Relaxed point defects in Zr3TiO8 (I-42m)

Each is one defect in a periodic cell, named by the atoms that it adds and removes. Nearby atoms may have rearranged, and its site needn't be the most stable one. Unless it was free, the lattice is the bulk crystal's, which may come from another functional.

One interstitial F atom (FO40Ti5Zr15, charge +1), loosely relaxed in r2SCAN:
61
Lattice="7.5622 2.5207 -5.2308 -2.5207 7.5622 -5.2308 7.5622 2.5207 5.2308" pbc="T T T"
O 4.029 9.077 -8.869
Zr 5.048 7.629 -7.867
Zr 7.687 9.946 -7.689
O 1.556 8.534 -6.896
O 3.72 6.414 -6.797
O 6.544 8.547 -6.808
O 6.255 6.105 -6.215
O 3.964 8.939 -6.238
O 8.965 8.918 -6.162
Ti 4.849 5.233 -5.456
Zr 7.589 7.511 -5.151
Zr 2.532 7.615 -5.214
Ti 5.034 10.04 -5.179
Ti 10.077 10.088 -5.216
O 5.698 3.783 -4.419
O 7.093 4.101 -4.298
O 3.922 6.212 -4.237
O 9.023 6.195 -4.189
O -1.056 6.276 -4.191
O 6.221 8.97 -4.232
O 11.202 9.001 -4.244
O 8.975 11.191 -4.24
O 3.476 3.508 -3.573
O 6.523 6.521 -3.561
O 3.68 8.691 -3.648
O 1.544 6.529 -3.536
O 8.636 8.605 -3.549
F 9.088 3.843 -3.382
Zr 5.009 2.507 -2.623
Zr 2.529 4.971 -2.57
Zr 5.02 7.531 -2.634
Zr 10.099 7.54 -2.608
Zr 7.567 10.078 -2.592
Zr 7.567 5.144 -2.466
O 6.071 4.001 -1.714
O 11.203 3.934 -1.572
O 4.009 6.052 -1.633
O 6.182 8.898 -1.597
O 1.119 3.892 -1.541
O 9.07 6.119 -1.545
O 3.675 3.6 -0.976
O 11.459 6.397 -1.031
O 3.676 8.606 -1.03
O 1.554 1.238 -0.86
O 8.671 3.612 -0.918
O 6.505 6.391 -0.937
O 8.76 8.67 -0.899
Zr 5.035 9.941 -0.145
Ti 2.533 2.526 0.027
Zr 5.054 5.039 -0.009
Zr 10.068 5.011 0.03
Ti 7.576 7.603 0.033
O 3.811 1.493 0.934
O 6.462 3.7 0.917
O 8.645 6.464 1.029
O 4.031 4.036 1.626
O 6.082 6.153 1.625
O 9.045 4.001 1.694
Zr 5.024 2.522 2.581
Zr 7.528 5.079 2.592
O 6.599 3.49 3.505

One interstitial F atom (FO40Ti5Zr15, charge +3), loosely relaxed in r2SCAN:
61
Lattice="7.5622 2.5207 -5.2308 -2.5207 7.5622 -5.2308 7.5622 2.5207 5.2308" pbc="T T T"
O 3.863 8.898 -8.865
Zr 5.054 7.605 -7.78
Zr 7.769 9.952 -7.805
O 1.524 8.545 -6.858
O 6.468 8.727 -6.76
O 6.134 6.157 -6.272
O 9.001 9.01 -6.281
O 3.894 8.899 -6.223
Zr 2.489 7.474 -5.296
Zr 7.543 7.578 -5.259
Zr 12.418 12.412 -5.204
Ti 5.134 5.045 -5.135
Ti 10.012 10.061 -5.115
Ti 4.773 9.895 -4.975
O 3.931 6.184 -4.328
O 11.147 8.837 -4.324
O 8.87 6.117 -4.232
O -1.124 6.235 -4.168
O 6.142 8.901 -4.173
O 8.859 11.195 -4.206
O 6.265 3.895 -4.139
O 1.495 6.387 -3.697
O 6.407 6.478 -3.701
O 8.645 8.618 -3.691
O 3.655 8.736 -3.686
O 3.701 3.624 -3.635
F 8.565 3.498 -2.952
Zr 2.57 4.992 -2.603
Zr 7.45 5.214 -2.561
Zr 10.061 7.54 -2.645
Zr 5.04 7.611 -2.623
Zr 7.617 10.006 -2.605
Zr 5.072 2.526 -2.521
O 0.951 4.132 -1.682
O 4.087 6.035 -1.711
O 11.083 9.034 -1.714
O 11.036 4.019 -1.596
O 9.08 6.002 -1.63
O 6.04 9.098 -1.597
O 1.658 1.717 -1.478
O 6.257 3.906 -1.481
O 3.698 3.636 -1.024
O 6.491 6.484 -1.027
O 11.598 6.485 -1.023
O 3.536 8.614 -1.022
O 8.614 8.622 -1.037
O 1.353 1.238 -0.158
Zr 5.046 5.068 -0.026
Zr 10.245 5.199 0.002
O 8.689 3.739 0.054
Ti 7.557 7.572 0.106
Ti 2.684 2.629 0.196
O 8.712 6.408 0.984
O 3.668 1.302 1.069
O 6.284 3.674 1.125
O 3.812 3.827 1.529
O 8.88 3.897 1.498
O 6.083 6.207 1.551
Zr 7.436 5.131 2.64
Zr 5.016 2.553 2.664
O 6.567 3.563 3.676

One interstitial F atom (FO40Ti5Zr15, atomic moments summing to 0.9 μB), loosely relaxed in r2SCAN:
61
Lattice="7.5622 2.5207 -5.2308 -2.5207 7.5622 -5.2308 7.5622 2.5207 5.2308" pbc="T T T"
O 4.116 9.217 -8.709
Zr 7.559 10.072 -7.867
Zr 5.072 7.568 -7.755
O 1.473 8.539 -6.902
O 6.499 8.666 -6.809
O 8.852 9.026 -6.303
O 6.145 6.222 -6.197
O 3.908 8.904 -6.173
Ti 5.037 5.027 -5.276
Zr 2.507 7.523 -5.262
Ti 10.014 10.129 -5.347
Zr 7.556 2.541 -5.219
Zr 7.561 7.578 -5.214
Ti 5.029 10.056 -5.241
F 10.471 8.039 -4.81
O 6.136 3.956 -4.251
O 3.924 6.147 -4.32
O 11.585 9.8 -4.331
O 9.013 11.231 -4.288
O 8.922 6.104 -4.215
O -1.082 6.179 -4.232
O 6.133 8.961 -4.231
O 3.513 3.562 -3.573
O 8.602 3.583 -3.606
O 1.476 6.5 -3.629
O 6.513 6.524 -3.585
O 3.544 8.575 -3.602
O 8.544 8.608 -3.572
O 11.612 6.524 -3.517
Zr 5.035 7.551 -2.65
Zr 4.955 2.525 -2.585
Zr 7.526 5.013 -2.617
Zr 2.476 5.053 -2.627
Zr 10.012 7.472 -2.629
Zr 7.51 10.047 -2.592
O 11.097 4.004 -1.652
O 3.97 6.098 -1.672
O 11.085 8.996 -1.744
O 1.068 3.975 -1.589
O 6.06 3.977 -1.609
O 8.981 6.068 -1.605
O 6.045 9.005 -1.597
O 1.403 1.363 -0.969
O 3.698 3.513 -0.966
O 8.649 3.647 -0.961
O 6.407 6.413 -0.956
O 8.653 8.644 -0.97
O 3.545 8.812 -1.014
O 11.431 6.425 -0.934
Ti 2.491 2.493 0.018
Zr 5.029 5.005 -0.012
Zr 10.054 5.033 -0.002
Ti 7.524 7.546 0.005
O 3.628 1.375 0.948
O 6.447 3.609 0.973
O 8.637 6.429 0.995
O 9.043 3.986 1.644
O 6.043 6.04 1.657
Zr 5.066 2.501 2.624
Zr 7.557 5.052 2.602
O 6.487 3.642 3.626

One interstitial F atom (FO40Ti5Zr15, charge +2, atomic moments summing to 0.9 μB), loosely relaxed in r2SCAN:
61
Lattice="7.5622 2.5207 -5.2308 -2.5207 7.5622 -5.2308 7.5622 2.5207 5.2308" pbc="T T T"
O 4.071 9.144 -8.874
Zr 5.125 7.644 -7.901
Zr 7.762 10.021 -7.718
O 3.718 6.433 -6.826
O 1.471 8.587 -6.801
O 6.562 8.636 -6.834
O 6.245 6.221 -6.264
O 3.939 8.938 -6.247
O 8.996 8.93 -6.18
Ti 4.802 5.377 -5.542
Zr 7.591 7.546 -5.174
Zr 2.483 7.642 -5.187
Ti 5.065 10.062 -5.249
Ti 10.106 10.095 -5.222
O 6.898 4.189 -4.52
O 5.574 3.911 -4.36
O 6.191 8.966 -4.261
O 11.226 9.006 -4.254
O -1.05 6.132 -4.246
O 3.92 6.254 -4.248
O 9.02 11.174 -4.181
O 8.998 6.082 -4.126
O 1.542 6.484 -3.559
O 6.537 6.545 -3.566
O 8.644 8.584 -3.585
O 3.592 8.68 -3.633
O 3.487 3.478 -3.5
F 8.731 3.524 -3.399
Zr 5.002 7.556 -2.658
Zr 5.025 2.45 -2.563
Zr 10.104 7.548 -2.629
Zr 7.585 10.061 -2.604
Zr 2.541 4.971 -2.539
Zr 7.602 5.185 -2.479
O 6.121 3.988 -1.767
O 4.046 6.046 -1.651
O 6.207 8.892 -1.639
O 1.155 3.872 -1.486
O 11.247 3.952 -1.517
O 9.07 6.163 -1.501
O 11.494 6.413 -0.985
O 3.734 8.601 -1.012
O 3.723 3.606 -0.931
O 8.718 3.676 -0.906
O 6.54 6.356 -0.943
O 8.781 8.687 -0.938
O 1.484 1.257 -0.85
Zr 5.149 9.873 -0.125
Ti 2.532 2.533 -0.009
Zr 5.084 5.04 -0.007
Ti 7.659 7.535 -0.01
Zr 10.101 5.007 0.082
O 6.473 3.661 0.902
O 3.61 1.397 1.047
O 8.677 6.437 1.067
O 4.025 4.018 1.637
O 6.089 6.086 1.645
O 9.067 3.983 1.704
Zr 5.052 2.557 2.611
Zr 7.572 5.058 2.613
O 6.596 3.504 3.532

One interstitial F atom (FO96Ti12Zr36, charge -1), loosely relaxed in r2SCAN:
145
Lattice="7.5622 7.5622 5.2308 7.5622 -7.5622 -5.2308 -5.0415 5.0415 -10.4616" pbc="T T T"
O 3.592 -1.458 -14.072
Zr 2.476 -0.048 -13.08
O 3.96 1.019 -12.119
O -1.081 1.135 -12.093
O 1.38 1.353 -11.451
O 3.579 -1.458 -11.445
O 6.393 1.397 -11.423
O 3.67 3.628 -11.39
O 8.68 3.655 -11.413
Zr 4.995 -0.044 -10.489
Ti -2.499 2.527 -10.505
Ti 2.502 2.493 -10.495
Ti 7.566 2.495 -10.512
Zr 5.039 5.054 -10.444
O 6.401 -1.447 -9.527
O -1.413 1.412 -9.488
O 3.594 1.357 -9.529
O 8.694 1.372 -9.516
O 1.42 3.627 -9.496
O 6.437 3.649 -9.534
O -3.59 3.664 -9.533
O 6.008 0.96 -8.861
O 6.097 -4.005 -8.824
O 3.962 -1.085 -8.843
O 1.048 1.044 -8.834
O -1.035 4 -8.833
O 4.024 3.989 -8.771
O 9.133 4.068 -8.844
O 1.035 6.059 -8.796
O 6.098 6.06 -8.77
Zr 7.584 0.102 -7.863
Zr -0.001 2.516 -7.879
Zr 5.159 2.541 -7.859
Zr 9.99 2.488 -7.855
Zr 7.556 4.937 -7.863
Zr -2.555 4.978 -7.857
Zr 5.114 -2.481 -7.85
Zr 2.562 0.06 -7.849
Zr 2.524 5.012 -7.818
Zr -0.008 7.527 -7.838
Zr 5.055 7.553 -7.823
F 7.565 2.519 -7.729
O 6.502 -6.495 -6.862
O 3.624 -3.536 -6.879
O 1.553 -1.475 -6.894
O 6.618 -1.42 -6.893
O -1.377 1.441 -6.851
O 3.633 1.562 -6.907
O 11.506 3.474 -6.902
O -1.53 6.505 -6.905
O 8.516 6.469 -6.9
O 3.481 6.585 -6.925
O 1.377 3.591 -6.845
O 1.409 8.639 -6.839
O 8.976 1.1 -6.671
O 6.161 3.933 -6.663
O 6.189 -3.87 -6.21
O 3.993 -1.08 -6.212
O 1.214 1.097 -6.214
O 6.222 1.18 -6.185
O -1.206 3.928 -6.211
O 8.904 3.866 -6.178
O 1.074 6.182 -6.159
O 3.881 8.972 -6.179
O 9.152 -1.35 -6.091
O 3.698 4.069 -6.097
O 5.996 6.386 -6.095
Ti 5.08 -5.019 -5.253
Zr 2.566 -2.507 -5.234
Zr 7.621 -2.537 -5.229
Ti 0.05 0.022 -5.233
Ti 5.081 0.023 -5.212
Ti 10.064 0.032 -5.229
Zr 2.516 2.542 -5.224
Zr 7.558 2.529 -5.17
Ti -0.025 5 -5.246
Ti 5.064 5.013 -5.239
Ti 10.052 5.005 -5.194
Zr 2.527 7.53 -5.214
Zr 7.524 7.568 -5.229
O 6.19 -6.137 -4.287
O 3.953 -3.926 -4.268
O 8.998 -3.914 -4.264
O 1.167 -1.118 -4.292
O 6.194 -1.125 -4.279
O 11.24 -1.128 -4.267
O 3.902 1.111 -4.3
O 1.106 3.911 -4.253
O 11.203 3.884 -4.284
O 3.893 6.162 -4.274
O 8.93 6.156 -4.291
O 8.943 1.142 -4.199
O 6.171 3.909 -4.179
O 6.538 -3.58 -3.601
O 3.608 -1.466 -3.609
O 8.613 -1.47 -3.551
O 1.455 1.449 -3.611
O 6.497 1.456 -3.579
O 11.56 1.473 -3.556
O 8.633 3.586 -3.57
O 3.551 8.613 -3.552
O 3.563 3.531 -3.546
O 1.457 6.52 -3.537
O 6.533 6.523 -3.549
Zr 5.069 -2.522 -2.634
Zr 10.09 -2.538 -2.612
Zr 2.537 -0.002 -2.628
Zr 7.577 0.008 -2.589
Zr 12.608 -0.025 -2.627
Zr 0.007 2.51 -2.628
Zr 10.115 2.537 -2.573
Zr 5.061 2.559 -2.571
Zr 2.533 5.053 -2.586
Zr 7.589 5.078 -2.578
Zr 5.037 7.574 -2.591
O 4.037 1.031 -1.67
O 4.119 5.989 -1.685
O 6.126 -1.086 -1.623
O 11.136 -1.044 -1.644
O 9.043 1.051 -1.617
O 1.095 3.908 -1.628
O 6.191 3.941 -1.564
O 3.649 -1.36 -0.981
O 1.445 1.358 -0.984
O 6.475 1.368 -0.937
O 11.464 1.429 -0.929
O 3.71 3.608 -0.936
O 8.764 3.64 -0.944
O 6.522 6.406 -0.927
O 3.864 8.524 -0.877
Zr 0.032 0.012 -0.024
Zr 5.058 0.005 -0.001
Ti 2.532 2.516 -0.01
Ti 7.59 2.539 -0.009
Zr 5.07 5.045 0.033
Zr 5.054 10.045 0.004
O 3.666 1.401 0.935
O 8.694 1.398 0.957
O 6.479 3.621 1.006
O 6.452 8.67 0.969
O 9.071 4.008 1.643
O 4.021 3.989 1.66
O 6.118 6.074 1.662
Zr 7.576 4.994 2.626
O 8.613 6.503 3.563
